Relaxed crystal structures

KNiPO4·H2O (Pmn21), relaxed in r2SCAN+U:
{"group": "Pmn2_1", "cell": {"a": 5.545, "b": 8.209, "c": 4.723}, "sites": [["K", "2a", 0, 0.0459, 0], ["Ni", "2a", 0, 0.4837, 0.1341], ["H", "4b", 0.1402, 0.3082, 0.5518], ["P", "2a", 0, 0.7105, 0.5595], ["O", "2a", 0, 0.2914, 0.4298], ["O", "2a", 0, 0.6812, 0.879], ["O", "2a", 0, 0.8917, 0.4969], ["O", "4b", 0.2222, 0.6245, 0.4154]]}

KNiO2 (I-42d), relaxed in r2SCAN+U:
{"group": "I-42d", "cell": {"a": 5.66, "c": 7.406}, "sites": [["Ni", "4a", 0, 0, 0], ["K", "4b", 0, 0, 0.5], ["O", "8d", 0.1264, 0.25, 0.125]]}

KNiO2 (P41212), relaxed in r2SCAN+U:
{"group": "P4_12_12", "cell": {"a": 5.476, "c": 8.122}, "sites": [["Ni", "4a", 0.2923, 0.2923, 0], ["K", "4a", 0.7355, 0.7355, 0], ["O", "8b", 0.243, 0.1137, 0.187]]}

Ni3O4 (C2/m), relaxed in r2SCAN+U:
{"group": "C2/m", "cell": {"a": 9.969, "b": 5.73, "c": 5.792, "beta": 124.2}, "sites": [["Ni", "2a", 0, 0, 0], ["Ni", "2c", 0, 0, 0.5], ["Ni", "4e", 0.25, 0.25, 0], ["Ni", "4i", 0.3762, 0, 0.633], ["O", "4i", 0.229, 0, 0.2324], ["O", "4i", 0.2429, 0, 0.7778], ["O", "8j", 0.0173, 0.2308, 0.7824]]}

KNiO2 (P4/nmm), relaxed in r2SCAN+U:
{"group": "P4/nmm", "origin": 2, "cell": {"a": 3.829, "c": 7.804}, "sites": [["Ni", "2c", 0.25, 0.25, 0.083], ["K", "2c", 0.25, 0.25, 0.6645], ["O", "2a", 0.75, 0.25, 0], ["O", "2c", 0.25, 0.25, 0.3134]]}
